Relaxed crystal structures

Cs2RbAg3Bi2 (R-3m), relaxed in r2SCAN+rVV10:
{"group": "R-3m", "cell": {"a": 6.612, "c": 23.217}, "sites": [["Cs", "6c", 0, 0, 0.0838], ["Rb", "3b", 0, 0, 0.5], ["Ag", "9e", 0.5, 0, 0], ["Bi", "6c", 0, 0, 0.2459]]}
